Relaxed structures from a DFT study of these cases:
- an N vacancy with added F near the interface of pseudomorphic Al0.25Ga0.75N on GaN(0001)
- an N vacancy near the interface of pseudomorphic Al0.25Ga0.75N on GaN(0001)

They can include metastable forms and reference structures, such as a clean host or a free molecule. Learned potentials proposed many of the starting structures, and made any amorphous part.

A periodic cell (Al20FGa140N159, charge +2), relaxed in r2SCAN:
320
Lattice="12.7344 0 0 0 11.0283 0 0 0 25.7721" pbc="T T T"
N 3.183 1.839 0.675
N 6.367 1.84 0.716
N 9.549 1.838 0.671
N 12.733 1.841 0.72
N 1.589 4.594 0.723
N 4.775 4.594 0.72
N 7.956 4.595 0.716
N 11.144 4.594 0.72
N 0 7.352 0.675
N 3.182 7.354 0.72
N 6.366 7.353 0.671
N 9.549 7.354 0.716
N 1.592 10.108 0.717
N 4.773 10.108 0.717
N 7.959 10.108 0.716
N 11.139 10.108 0.717
Ga 1.596 0.921 1.332
Ga 4.771 0.921 1.332
Ga 7.963 0.921 1.333
Ga 11.134 0.921 1.332
Ga 3.183 3.671 1.336
Ga 6.367 3.675 1.344
Ga 9.548 3.67 1.332
Ga 12.733 3.676 1.348
Ga 1.586 6.436 1.337
Ga 4.781 6.437 1.332
Ga 7.953 6.436 1.333
Ga 11.145 6.437 1.332
Ga 3.183 9.192 1.344
Ga 6.367 9.185 1.333
Ga 9.549 9.191 1.345
Ga 12.732 9.186 1.332
N 1.592 0.918 3.296
N 4.774 0.919 3.295
N 7.959 0.92 3.295
N 11.137 0.919 3.295
N -0.001 3.676 3.313
N 3.182 3.674 3.305
N 6.367 3.675 3.302
N 9.548 3.673 3.295
N 1.589 6.434 3.305
N 4.778 6.435 3.295
N 7.956 6.434 3.295
N 11.141 6.435 3.295
N 3.183 9.192 3.303
N 6.366 9.188 3.295
N 9.549 9.19 3.302
N 12.732 9.19 3.295
Ga 3.184 1.831 3.918
Ga 6.368 1.837 3.92
Ga 9.547 1.838 3.924
Ga 12.731 1.831 3.914
Ga 1.591 4.596 3.922
Ga 4.78 4.598 3.914
Ga 7.958 4.596 3.92
Ga 11.134 4.598 3.914
Ga 3.188 7.355 3.914
Ga 6.369 7.354 3.924
Ga 9.547 7.353 3.92
Ga 12.727 7.356 3.918
Ga 1.59 10.108 3.92
Ga 4.778 10.109 3.92
Ga 7.957 10.11 3.921
Ga 11.139 10.109 3.92
N 3.185 1.829 5.886
N 6.367 1.838 5.886
N 9.548 1.838 5.887
N 12.731 1.828 5.884
N 1.591 4.595 5.917
N 4.782 4.598 5.884
N 7.958 4.597 5.885
N 11.132 4.598 5.883
N 3.189 7.358 5.884
N 6.367 7.353 5.886
N 9.548 7.352 5.884
N 12.726 7.358 5.886
N 1.59 10.108 5.886
N 4.777 10.109 5.886
N 7.957 10.11 5.884
N 11.139 10.109 5.885
Ga 1.59 0.914 6.506
Ga 4.783 0.914 6.509
Ga 7.957 0.917 6.511
Ga 11.133 0.914 6.508
Ga 3.209 3.661 6.47
Ga 6.373 3.674 6.508
Ga 9.541 3.674 6.508
Ga 12.705 3.661 6.469
Ga 4.78 6.437 6.507
Ga 7.958 6.434 6.51
Ga 11.134 6.437 6.507
Ga 1.591 6.464 6.47
Ga 3.186 9.198 6.508
Ga 6.369 9.19 6.51
Ga 9.546 9.19 6.51
Ga 12.729 9.198 6.509
N 1.59 0.918 8.476
N 4.775 0.919 8.475
N 7.957 0.919 8.475
N 11.14 0.919 8.475
N 3.196 3.668 8.476
N 6.365 3.676 8.477
N 9.549 3.676 8.474
N 12.718 3.667 8.479
N 1.59 6.449 8.476
N 4.774 6.433 8.475
N 7.957 6.434 8.473
N 11.14 6.433 8.475
N 3.182 9.191 8.478
N 6.367 9.19 8.473
N 9.548 9.19 8.475
N 12.733 9.191 8.476
Ga 1.59 4.595 8.775
Ga 3.184 1.82 9.093
Ga 6.37 1.835 9.104
Ga 9.545 1.837 9.102
Ga 12.73 1.818 9.094
Ga 4.789 4.604 9.094
Ga 7.958 4.6 9.098
Ga 11.123 4.604 9.094
Ga 3.198 7.359 9.095
Ga 6.372 7.356 9.103
Ga 9.543 7.355 9.105
Ga 12.717 7.361 9.092
Ga 1.589 10.106 9.104
Ga 4.782 10.108 9.098
Ga 7.956 10.11 9.106
Ga 11.135 10.108 9.098
N 0.004 1.826 11.06
N 3.176 1.831 11.056
N 6.365 1.839 11.067
N 9.55 1.841 11.061
F 1.595 4.597 11.107
N 4.772 4.606 11.061
N 7.96 4.606 11.06
N 11.137 4.606 11.059
N 3.19 7.346 11.061
N 9.552 7.348 11.066
N 12.725 7.349 11.056
N 6.364 7.351 11.061
N 1.588 10.11 11.068
N 4.782 10.106 11.06
N 7.955 10.111 11.066
N 11.137 10.106 11.06
Ga 1.592 0.908 11.727
Ga 4.798 0.895 11.714
Ga 7.959 0.915 11.712
Ga 11.114 0.894 11.713
Ga 6.397 3.673 11.702
Ga 9.518 3.671 11.713
Ga 4.791 6.443 11.726
Ga 7.956 6.441 11.714
Ga 11.128 6.443 11.727
Ga 3.197 9.218 11.703
Ga 6.374 9.186 11.713
Ga 9.54 9.187 11.701
Ga 12.718 9.216 11.715
Ga 3.391 3.554 11.791
Ga 12.525 3.556 11.777
Ga 1.589 6.673 11.791
N 0 3.676 13.646
N 6.364 3.678 13.641
N 3.182 9.187 13.642
N 9.549 9.191 13.643
N 1.622 0.935 13.672
N 4.741 0.938 13.664
N 7.989 0.939 13.666
N 11.113 0.938 13.664
N 3.183 3.639 13.671
N 9.552 3.643 13.664
N 1.56 6.452 13.672
N 4.806 6.452 13.673
N 7.927 6.451 13.667
N 11.172 6.452 13.672
N 6.366 9.156 13.667
N 12.733 9.151 13.665
Ga -0.001 1.817 14.317
Al 3.182 1.818 14.302
Ga 6.37 1.837 14.299
Al 9.547 1.838 14.284
Ga 1.591 4.594 14.298
Ga 4.795 4.607 14.319
Ga 7.958 4.599 14.301
Ga 11.124 4.607 14.316
Ga 3.204 7.363 14.319
Al 6.373 7.357 14.286
Ga 9.542 7.359 14.301
Al 12.715 7.36 14.302
Ga 1.591 10.102 14.303
Ga 4.779 10.108 14.301
Ga 7.958 10.112 14.297
Ga 11.135 10.107 14.301
N 3.182 1.839 16.175
N 9.551 1.839 16.168
N 0 1.875 16.249
N 6.366 1.875 16.243
N 1.56 4.577 16.232
N 7.927 4.577 16.244
N 11.174 4.577 16.249
N 0 7.352 16.176
N 6.366 7.352 16.171
N 9.55 7.388 16.245
N 1.622 10.091 16.246
N 4.742 10.092 16.244
N 7.989 10.092 16.243
N 11.112 10.092 16.244
N 4.805 4.578 16.251
N 3.183 7.388 16.251
Ga 1.598 0.92 16.869
Ga 4.772 0.922 16.866
Ga 7.965 0.922 16.861
Ga 11.131 0.922 16.866
Ga 3.183 3.668 16.867
Al 6.369 3.674 16.86
Ga 9.547 3.666 16.865
Al 12.733 3.676 16.86
Ga 1.584 6.438 16.868
Ga 4.786 6.44 16.87
Ga 7.952 6.437 16.863
Ga 11.145 6.439 16.869
Al 3.183 9.194 16.862
Ga 6.368 9.184 16.862
Al 9.548 9.191 16.857
Ga 12.732 9.186 16.867
N 0.001 3.677 18.74
N 6.366 3.676 18.741
N 3.182 9.191 18.743
N 9.55 9.191 18.74
N 1.624 0.938 18.812
N 4.741 0.938 18.81
N 7.991 0.939 18.808
N 11.109 0.939 18.81
N 3.181 3.639 18.81
N 9.55 3.638 18.81
N 1.558 6.451 18.81
N 4.807 6.453 18.813
N 7.925 6.452 18.81
N 11.175 6.452 18.812
N -0.001 9.152 18.811
N 6.366 9.153 18.809
Al 3.183 1.838 19.422
Ga 6.367 1.845 19.424
Al 9.549 1.838 19.421
Ga 12.733 1.845 19.425
Ga 1.585 4.592 19.428
Ga 4.781 4.592 19.425
Ga 7.952 4.592 19.424
Ga 11.148 4.592 19.425
Al -0.001 7.352 19.423
Ga 3.183 7.36 19.426
Al 6.367 7.353 19.422
Ga 9.549 7.36 19.424
Ga 1.597 10.105 19.427
Ga 4.769 10.106 19.424
Ga 7.964 10.107 19.422
Ga 11.135 10.106 19.424
N 3.183 1.839 21.305
N 9.55 1.838 21.304
N 0 7.352 21.305
N 6.366 7.352 21.305
N -0.001 1.877 21.375
N 6.366 1.876 21.374
N 1.558 4.576 21.377
N 4.807 4.576 21.375
N 7.925 4.576 21.374
N 11.175 4.576 21.375
N 3.182 7.39 21.375
N 9.55 7.39 21.374
N 1.624 10.091 21.376
N 4.741 10.091 21.375
N 7.991 10.091 21.373
N 11.109 10.091 21.375
Ga 1.597 0.924 21.983
Ga 4.768 0.923 21.982
Ga 7.965 0.923 21.981
Ga 11.135 0.923 21.982
Al -0.001 3.676 21.984
Ga 3.183 3.668 21.984
Al 6.366 3.676 21.982
Ga 9.55 3.668 21.982
Ga 1.584 6.437 21.984
Ga 4.781 6.437 21.982
Ga 7.951 6.437 21.981
Ga 11.148 6.437 21.982
Al 3.183 9.191 21.983
Ga 6.367 9.183 21.981
Al 9.549 9.191 21.981
Ga 12.733 9.183 21.982
N 1.625 0.94 23.937
N 4.739 0.94 23.936
N 7.993 0.939 23.934
N 11.107 0.939 23.936
N 3.182 3.636 23.938
N 9.55 3.636 23.935
N -0.001 3.676 23.875
N 6.365 3.676 23.872
N 1.556 6.453 23.938
N 4.809 6.453 23.936
N 7.923 6.453 23.935
N 11.177 6.453 23.936
N -0.001 9.15 23.936
N 3.182 9.19 23.873
N 6.366 9.15 23.934
N 9.549 9.191 23.871
Al 3.183 1.838 24.546
Ga 6.367 1.842 24.534
Al 9.549 1.838 24.543
Ga 12.733 1.843 24.536
Ga 1.587 4.593 24.538
Ga 4.778 4.593 24.536
Ga 7.954 4.593 24.534
Ga 11.145 4.593 24.536
Al -0.001 7.352 24.546
Ga 3.183 7.357 24.536
Al 6.367 7.353 24.543
Ga 9.549 7.357 24.534
Ga 1.594 10.107 24.535
Ga 4.771 10.107 24.534
Ga 7.962 10.107 24.534
Ga 11.137 10.107 24.534

A periodic cell (Al20FGa140N159, charge +1, net moment 1 μB), relaxed in r2SCAN:
320
Lattice="12.7344 0 0 0 11.0283 0 0 0 25.7721" pbc="T T T"
N 0.002 1.84 0.714
N 3.186 1.838 0.669
N 6.37 1.839 0.712
N 9.553 1.837 0.667
N 1.593 4.594 0.716
N 4.779 4.593 0.714
N 7.96 4.594 0.712
N 11.147 4.593 0.714
N 0.003 7.351 0.669
N 3.186 7.353 0.714
N 6.37 7.352 0.667
N 9.553 7.354 0.713
N 1.596 10.108 0.712
N 4.777 10.107 0.712
N 7.963 10.107 0.713
N 11.143 10.107 0.713
Ga 1.599 0.921 1.331
Ga 4.774 0.921 1.331
Ga 7.966 0.921 1.333
Ga 11.138 0.921 1.332
Ga 0.002 3.675 1.346
Ga 3.186 3.67 1.334
Ga 6.371 3.675 1.343
Ga 9.552 3.669 1.332
Ga 1.589 6.436 1.335
Ga 4.784 6.436 1.331
Ga 7.956 6.435 1.333
Ga 11.148 6.436 1.331
Ga 0.002 9.185 1.331
Ga 3.186 9.191 1.343
Ga 6.37 9.184 1.333
Ga 9.553 9.189 1.345
N 1.596 0.919 3.29
N 4.779 0.919 3.29
N 7.964 0.919 3.292
N 11.142 0.92 3.291
N 0.004 3.676 3.304
N 3.188 3.674 3.297
N 6.373 3.675 3.297
N 9.553 3.673 3.291
N 1.593 6.435 3.298
N 4.783 6.436 3.289
N 7.961 6.434 3.292
N 11.145 6.435 3.29
N 0.002 9.191 3.29
N 3.187 9.193 3.297
N 6.371 9.188 3.292
N 9.554 9.19 3.3
Ga 0.002 1.833 3.918
Ga 3.188 1.832 3.918
Ga 6.373 1.837 3.922
Ga 9.553 1.838 3.927
Ga 1.597 4.596 3.922
Ga 4.785 4.598 3.915
Ga 7.965 4.596 3.923
Ga 11.141 4.597 3.918
Ga 3.193 7.356 3.915
Ga 6.373 7.353 3.928
Ga 9.553 7.352 3.924
Ga 12.732 7.356 3.919
Ga 1.594 10.109 3.922
Ga 4.782 10.11 3.922
Ga 7.962 10.11 3.924
Ga 11.145 10.11 3.923
N 0.002 1.832 5.88
N 3.19 1.828 5.877
N 6.373 1.839 5.882
N 9.554 1.839 5.885
N 1.599 4.598 5.901
N 4.791 4.6 5.876
N 7.966 4.596 5.883
N 11.141 4.598 5.88
N 3.197 7.36 5.876
N 6.373 7.352 5.886
N 9.555 7.352 5.884
N 12.73 7.36 5.878
N 1.595 10.11 5.883
N 4.783 10.11 5.882
N 7.963 10.11 5.883
N 11.144 10.111 5.883
Ga 1.594 0.918 6.512
Ga 4.787 0.916 6.511
Ga 7.963 0.918 6.516
Ga 11.141 0.917 6.516
Ga 3.214 3.663 6.473
Ga 6.379 3.675 6.513
Ga 9.552 3.675 6.516
Ga 12.72 3.666 6.484
Ga 4.783 6.436 6.514
Ga 7.965 6.433 6.516
Ga 11.142 6.434 6.513
Ga 1.597 6.464 6.473
Ga 0 9.198 6.513
Ga 3.191 9.198 6.512
Ga 6.374 9.19 6.515
Ga 9.553 9.19 6.516
N 3.212 3.666 8.448
N 1.598 6.463 8.448
N 1.593 0.923 8.474
N 4.782 0.921 8.472
N 7.963 0.917 8.475
N 11.146 0.921 8.474
N 0 3.673 8.475
N 6.377 3.676 8.475
N 9.56 3.674 8.474
N 4.778 6.433 8.478
N 7.965 6.432 8.475
N 11.148 6.43 8.475
N 0.003 9.195 8.474
N 3.188 9.198 8.475
N 6.372 9.189 8.474
N 9.554 9.188 8.476
Ga 1.612 4.606 8.828
Ga 0 1.827 9.119
Ga 3.189 1.828 9.091
Ga 6.376 1.837 9.109
Ga 9.552 1.836 9.111
Ga 4.795 4.598 9.106
Ga 7.97 4.596 9.108
Ga 11.138 4.598 9.12
Ga 3.198 7.366 9.105
Ga 6.377 7.354 9.108
Ga 9.553 7.351 9.112
Ga 12.729 7.36 9.092
Ga 1.594 10.112 9.11
Ga 4.787 10.112 9.104
Ga 7.963 10.109 9.111
Ga 11.142 10.111 9.107
F 2.086 4.894 10.809
N 3.181 1.834 11.052
N 6.372 1.838 11.069
N 9.545 1.832 11.066
N 12.712 1.805 11.071
N 4.813 4.596 11.07
N 7.971 4.6 11.065
N 11.121 4.589 11.072
N 9.559 7.342 11.07
N 3.21 7.392 11.069
N 6.373 7.351 11.063
N 12.733 7.351 11.052
N 1.592 10.117 11.071
N 4.793 10.12 11.062
N 7.96 10.105 11.068
N 11.136 10.099 11.065
Ga 1.579 0.925 11.72
Ga 4.796 0.909 11.712
Ga 7.96 0.91 11.713
Ga 11.118 0.9 11.719
Ga 6.407 3.673 11.705
Ga 9.539 3.663 11.719
Ga 4.792 6.441 11.716
Ga 7.965 6.433 11.712
Ga 11.141 6.42 11.72
Ga 3.204 9.232 11.704
Ga 6.376 9.185 11.712
Ga 9.546 9.179 11.702
Ga 12.724 9.212 11.711
Ga 3.356 3.585 11.767
Ga 12.674 3.63 11.753
Ga 1.605 6.64 11.768
N 6.364 3.673 13.648
N 3.184 9.19 13.648
N 9.547 9.183 13.646
N 1.617 0.934 13.674
N 4.739 0.938 13.667
N 7.985 0.932 13.671
N 11.103 0.924 13.675
N 3.182 3.64 13.67
N 9.541 3.634 13.675
N 12.701 3.653 13.696
N 1.563 6.448 13.668
N 4.807 6.449 13.67
N 7.926 6.446 13.67
N 11.172 6.444 13.674
N -0.001 9.147 13.666
N 6.365 9.153 13.669
Al 3.177 1.822 14.292
Ga 6.367 1.835 14.297
Al 9.545 1.831 14.285
Ga 12.722 1.813 14.315
Ga 1.569 4.58 14.282
Ga 4.788 4.603 14.308
Ga 7.955 4.593 14.299
Ga 11.118 4.594 14.315
Ga 9.546 7.349 14.295
Ga 3.2 7.358 14.308
Al 6.372 7.353 14.281
Al 12.719 7.351 14.291
Ga 1.59 10.103 14.297
Ga 4.778 10.108 14.297
Ga 7.958 10.105 14.294
Ga 11.134 10.099 14.297
N 3.18 1.835 16.173
N 9.548 1.833 16.174
N 6.364 1.87 16.246
N 1.558 4.574 16.232
N 4.803 4.575 16.249
N 7.924 4.574 16.249
N -0.001 7.347 16.173
N 6.365 7.349 16.17
N 3.183 7.385 16.248
N 9.548 7.384 16.246
N 1.621 10.086 16.246
N 4.742 10.089 16.246
N 7.988 10.087 16.245
N 11.11 10.084 16.247
N 12.731 1.862 16.259
N 11.164 4.576 16.259
Al 12.729 3.671 16.849
Ga 1.596 0.916 16.864
Ga 4.768 0.92 16.859
Ga 7.962 0.918 16.858
Ga 11.13 0.914 16.863
Ga 3.179 3.667 16.858
Al 6.366 3.671 16.855
Ga 9.544 3.663 16.863
Ga 1.584 6.431 16.857
Ga 4.783 6.435 16.862
Ga 7.951 6.433 16.858
Ga 11.144 6.435 16.863
Al 3.182 9.189 16.854
Ga 6.366 9.18 16.857
Al 9.547 9.185 16.852
Ga 12.732 9.179 16.86
N -0.001 3.673 18.737
N 6.365 3.673 18.741
N 3.182 9.187 18.74
N 9.549 9.187 18.74
N 1.625 0.934 18.812
N 4.741 0.935 18.809
N 7.99 0.935 18.809
N 11.107 0.933 18.813
N 3.181 3.635 18.807
N 9.548 3.634 18.813
N 1.558 6.448 18.807
N 4.807 6.449 18.81
N 7.924 6.449 18.809
N 11.174 6.45 18.812
N -0.001 9.148 18.809
N 6.365 9.149 18.808
Al 3.183 1.835 19.417
Ga 6.366 1.841 19.419
Al 9.548 1.834 19.418
Ga 12.733 1.842 19.417
Ga 1.584 4.588 19.419
Ga 4.779 4.588 19.418
Ga 7.951 4.589 19.419
Ga 11.147 4.588 19.417
Al -0.001 7.349 19.417
Al 6.367 7.35 19.416
Ga 3.182 7.356 19.418
Ga 9.549 7.356 19.419
Ga 1.597 10.102 19.42
Ga 4.769 10.103 19.418
Ga 7.963 10.103 19.417
Ga 11.135 10.101 19.419
N 3.184 1.836 21.302
N 9.55 1.835 21.303
N 0.001 7.349 21.302
N 6.367 7.35 21.302
N 0 1.874 21.371
N 6.367 1.873 21.372
N 1.559 4.574 21.372
N 4.807 4.574 21.372
N 7.925 4.574 21.372
N 11.176 4.574 21.371
N 3.183 7.387 21.371
N 9.551 7.388 21.372
N 1.625 10.088 21.373
N 4.742 10.088 21.371
N 7.992 10.088 21.371
N 11.11 10.087 21.372
Ga 1.598 0.921 21.977
Ga 4.769 0.92 21.977
Ga 7.965 0.92 21.977
Ga 11.136 0.92 21.976
Al 0 3.674 21.978
Ga 3.183 3.666 21.978
Al 6.367 3.674 21.977
Ga 9.551 3.666 21.976
Ga 1.585 6.434 21.978
Ga 4.782 6.435 21.977
Ga 7.952 6.435 21.977
Ga 11.149 6.434 21.977
Ga 0 9.18 21.977
Al 3.184 9.188 21.977
Ga 6.367 9.18 21.976
Al 9.55 9.188 21.977
N 1.628 0.938 23.932
N 4.741 0.937 23.931
N 7.995 0.937 23.931
N 11.109 0.937 23.931
N 3.184 3.635 23.933
N 9.552 3.634 23.931
N 0.001 3.675 23.869
N 6.368 3.675 23.869
N 1.558 6.451 23.933
N 4.811 6.452 23.932
N 7.925 6.452 23.931
N 11.179 6.452 23.932
N 0.001 9.148 23.932
N 6.368 9.149 23.931
N 3.185 9.188 23.869
N 9.551 9.189 23.868
Ga 0.001 1.841 24.532
Al 3.185 1.837 24.541
Ga 6.369 1.841 24.531
Al 9.552 1.836 24.54
Ga 1.589 4.591 24.534
Ga 4.78 4.591 24.532
Ga 7.957 4.592 24.531
Ga 11.147 4.591 24.532
Al 0.001 7.35 24.542
Ga 3.185 7.355 24.532
Al 6.369 7.351 24.54
Ga 9.552 7.355 24.532
Ga 1.597 10.105 24.531
Ga 4.773 10.105 24.531
Ga 7.964 10.105 24.532
Ga 11.139 10.105 24.532

A periodic cell (Al20FGa140N159, charge +1, net moment 1 μB), relaxed in r2SCAN:
320
Lattice="12.7344 0 0 0 11.0283 0 0 0 25.7721" pbc="T T T"
N 0 1.837 0.712
N 3.185 1.835 0.667
N 6.368 1.837 0.712
N 9.55 1.835 0.666
N 1.591 4.592 0.713
N 4.778 4.592 0.712
N 7.957 4.593 0.712
N 11.144 4.592 0.712
N 0 7.35 0.666
N 3.185 7.352 0.712
N 6.369 7.351 0.667
N 9.55 7.353 0.712
N 1.594 10.105 0.71
N 4.775 10.106 0.712
N 7.961 10.106 0.714
N 11.14 10.105 0.712
Ga 1.597 0.918 1.329
Ga 4.772 0.919 1.333
Ga 7.964 0.919 1.335
Ga 11.136 0.918 1.331
Ga -0.001 3.673 1.342
Ga 3.185 3.667 1.331
Ga 6.369 3.673 1.344
Ga 9.549 3.667 1.331
Ga 1.587 6.435 1.331
Ga 4.782 6.434 1.331
Ga 7.954 6.434 1.334
Ga 11.146 6.435 1.329
Ga 0 9.183 1.332
Ga 3.184 9.189 1.344
Ga 6.368 9.182 1.335
Ga 9.55 9.188 1.346
N 1.594 0.914 3.286
N 4.776 0.916 3.29
N 7.96 0.917 3.293
N 11.137 0.915 3.288
N 3.185 3.67 3.289
N 6.369 3.672 3.297
N 9.547 3.67 3.288
N 12.732 3.672 3.297
N 1.59 6.434 3.29
N 4.779 6.433 3.287
N 7.957 6.431 3.292
N 11.142 6.434 3.285
N -0.001 9.188 3.289
N 3.184 9.19 3.297
N 6.367 9.185 3.293
N 9.55 9.187 3.3
Ga -0.001 1.828 3.911
Ga 3.184 1.83 3.918
Ga 6.367 1.834 3.924
Ga 9.55 1.835 3.926
Ga 1.592 4.593 3.911
Ga 4.778 4.595 3.915
Ga 7.959 4.593 3.923
Ga 11.136 4.595 3.911
Ga 6.368 7.35 3.927
Ga 9.549 7.349 3.923
Ga 3.188 7.351 3.915
Ga 12.73 7.352 3.918
Ga 1.591 10.106 3.922
Ga 4.777 10.107 3.924
Ga 7.958 10.107 3.925
Ga 11.142 10.107 3.923
N -0.001 1.823 5.869
N 3.183 1.827 5.875
N 6.367 1.835 5.884
N 9.55 1.835 5.885
N 1.59 4.591 5.874
N 4.781 4.596 5.873
N 7.957 4.593 5.884
N 11.132 4.598 5.868
N 6.368 7.35 5.886
N 9.549 7.349 5.883
N 3.19 7.352 5.874
N 12.727 7.353 5.875
N 1.591 10.104 5.883
N 4.776 10.106 5.885
N 7.958 10.107 5.884
N 11.141 10.105 5.884
Ga 1.591 0.913 6.507
Ga 4.777 0.915 6.513
Ga 7.958 0.916 6.514
Ga 11.14 0.914 6.511
Ga 3.192 3.667 6.477
Ga 6.367 3.673 6.512
Ga 9.548 3.673 6.511
Ga 12.719 3.664 6.466
Ga 1.591 6.441 6.478
Ga 4.776 6.431 6.509
Ga 7.959 6.431 6.513
Ga 11.139 6.431 6.507
Ga 3.184 9.188 6.512
Ga 6.368 9.188 6.514
Ga 9.549 9.187 6.513
Ga 12.733 9.188 6.512
N 3.199 3.663 8.437
N 12.7 3.653 8.422
N 1.591 6.449 8.438
N 1.592 0.916 8.474
N 4.775 0.916 8.476
N 7.958 0.916 8.476
N 11.14 0.913 8.474
N 6.365 3.675 8.478
N 9.547 3.675 8.474
N 4.774 6.43 8.476
N 7.959 6.432 8.475
N 11.143 6.43 8.474
N -0.001 9.187 8.476
N 3.184 9.187 8.479
N 6.368 9.186 8.475
N 9.549 9.185 8.476
Ga 1.575 4.582 8.985
Ga 3.183 1.838 9.089
Ga 6.368 1.835 9.104
Ga 9.549 1.836 9.101
Ga 12.733 1.834 9.087
Ga 4.769 4.593 9.091
Ga 7.958 4.596 9.099
Ga 11.141 4.592 9.087
Ga 0.002 7.346 9.089
Ga 3.181 7.344 9.092
Ga 6.368 7.35 9.104
Ga 9.55 7.348 9.106
Ga 1.591 10.106 9.104
Ga 4.78 10.106 9.1
Ga 7.958 10.107 9.107
Ga 11.14 10.104 9.1
N 0.003 1.824 11.061
N 3.186 1.829 11.06
N 6.37 1.837 11.069
N 9.552 1.839 11.062
N 4.78 4.6 11.065
N 7.964 4.603 11.062
N 11.138 4.602 11.06
N 6.366 7.347 11.064
N 9.556 7.345 11.068
N 3.192 7.352 11.066
N 12.731 7.354 11.06
N 1.591 10.112 11.071
N 4.788 10.106 11.063
N 7.958 10.107 11.068
N 11.138 10.105 11.062
F 1.641 4.623 11.597
Ga 1.596 0.914 11.722
Ga 4.798 0.896 11.712
Ga 7.963 0.914 11.709
Ga 11.122 0.898 11.71
Ga 6.397 3.674 11.699
Ga 9.529 3.671 11.71
Ga 4.787 6.438 11.723
Ga 7.96 6.437 11.711
Ga 11.139 6.438 11.721
Ga 3.2 9.215 11.701
Ga 6.376 9.182 11.711
Ga 9.546 9.184 11.699
Ga 12.722 9.213 11.713
Ga 3.377 3.564 11.803
Ga 12.568 3.577 11.767
Ga 1.594 6.655 11.804
N 6.372 3.676 13.644
N 3.188 9.191 13.646
N 9.552 9.189 13.645
N 1.627 0.937 13.675
N 4.748 0.934 13.669
N 7.993 0.937 13.667
N 11.114 0.936 13.667
N 3.208 3.627 13.707
N 9.554 3.641 13.667
N 12.724 3.667 13.666
N 4.808 6.45 13.677
N 7.931 6.45 13.669
N 1.564 6.476 13.707
N 11.178 6.45 13.675
N 0 9.155 13.67
N 6.37 9.152 13.669
Ga 0 1.82 14.315
Al 3.191 1.817 14.308
Ga 6.373 1.837 14.295
Al 9.551 1.837 14.28
Ga 1.596 4.595 14.291
Ga 4.801 4.603 14.323
Ga 7.963 4.596 14.297
Ga 11.13 4.602 14.315
Ga 3.205 7.366 14.323
Al 6.375 7.354 14.282
Ga 9.549 7.355 14.296
Al 12.721 7.364 14.308
Ga 1.595 10.105 14.299
Ga 4.784 10.107 14.298
Ga 7.962 10.109 14.292
Ga 11.138 10.108 14.297
N 3.186 1.832 16.186
N 9.554 1.838 16.169
N 6.37 1.873 16.245
N 1.563 4.576 16.237
N 7.931 4.576 16.246
N 6.37 7.351 16.171
N 9.552 7.387 16.246
N 12.732 7.354 16.186
N 1.625 10.089 16.248
N 4.747 10.09 16.247
N 7.992 10.091 16.244
N 11.113 10.091 16.246
N 0.003 1.87 16.255
N 4.812 4.578 16.26
N 11.174 4.578 16.255
N 3.19 7.389 16.261
Ga 1.6 0.918 16.868
Ga 4.777 0.919 16.864
Ga 7.968 0.921 16.856
Ga 11.134 0.921 16.862
Al 0.002 3.675 16.855
Ga 3.186 3.667 16.862
Al 6.374 3.673 16.859
Ga 9.55 3.666 16.862
Ga 1.587 6.437 16.862
Ga 4.79 6.439 16.87
Ga 7.955 6.436 16.859
Ga 11.146 6.438 16.867
Ga 0 9.186 16.865
Al 3.187 9.193 16.861
Ga 6.371 9.182 16.858
Al 9.551 9.19 16.852
N 0.003 3.676 18.74
N 6.37 3.674 18.743
N 3.185 9.191 18.744
N 9.553 9.189 18.739
N 1.626 0.936 18.814
N 4.746 0.936 18.812
N 7.994 0.937 18.807
N 11.111 0.937 18.81
N 3.185 3.637 18.81
N 9.552 3.636 18.81
N 1.561 6.45 18.81
N 4.811 6.452 18.815
N 7.928 6.451 18.809
N 11.176 6.451 18.814
N 0.002 9.152 18.812
N 6.369 9.151 18.808
Ga 0.001 1.844 19.421
Al 3.186 1.837 19.418
Ga 6.371 1.843 19.421
Al 9.552 1.836 19.418
Ga 1.588 4.59 19.422
Ga 4.784 4.59 19.421
Ga 7.955 4.591 19.421
Ga 11.15 4.59 19.42
Al 0.002 7.351 19.418
Ga 3.185 7.358 19.421
Al 6.371 7.352 19.419
Ga 9.551 7.359 19.421
Ga 1.599 10.104 19.424
Ga 4.773 10.104 19.422
Ga 7.967 10.105 19.418
Ga 11.137 10.105 19.421
N 3.186 1.837 21.302
N 9.552 1.836 21.302
N 0.002 7.351 21.302
N 6.37 7.351 21.303
N 0.001 1.875 21.372
N 6.369 1.874 21.372
N 1.56 4.574 21.373
N 4.81 4.574 21.372
N 7.928 4.575 21.372
N 11.177 4.574 21.372
N 3.185 7.389 21.373
N 9.552 7.389 21.372
N 1.626 10.089 21.374
N 4.745 10.088 21.373
N 7.993 10.089 21.37
N 11.111 10.089 21.372
Ga 1.6 0.922 21.978
Ga 4.771 0.921 21.978
Ga 7.967 0.921 21.978
Ga 11.137 0.921 21.978
Al 0.001 3.675 21.979
Ga 3.185 3.667 21.979
Al 6.369 3.674 21.979
Ga 9.552 3.667 21.978
Ga 1.587 6.436 21.979
Ga 4.784 6.436 21.978
Ga 7.954 6.436 21.979
Ga 11.15 6.436 21.978
Ga 0.001 9.181 21.978
Al 3.185 9.189 21.979
Ga 6.369 9.181 21.979
Al 9.552 9.189 21.978
N 1.628 0.937 23.931
N 4.742 0.937 23.931
N 7.995 0.937 23.931
N 11.108 0.937 23.931
N 3.185 3.634 23.932
N 9.551 3.634 23.931
N 0.001 3.674 23.869
N 6.368 3.674 23.868
N 1.558 6.451 23.931
N 4.811 6.452 23.931
N 7.925 6.451 23.931
N 11.178 6.452 23.931
N 0 9.148 23.931
N 6.369 9.148 23.931
N 3.185 9.188 23.868
N 9.551 9.188 23.868
Ga 0.001 1.84 24.532
Al 3.185 1.836 24.541
Ga 6.369 1.84 24.533
Al 9.551 1.836 24.541
Ga 1.589 4.591 24.533
Ga 4.781 4.591 24.532
Ga 7.956 4.591 24.532
Ga 11.147 4.591 24.532
Al 0.001 7.35 24.541
Ga 3.185 7.355 24.532
Al 6.369 7.351 24.541
Ga 9.551 7.355 24.532
Ga 1.597 10.105 24.531
Ga 4.773 10.105 24.533
Ga 7.964 10.105 24.534
Ga 11.139 10.105 24.532
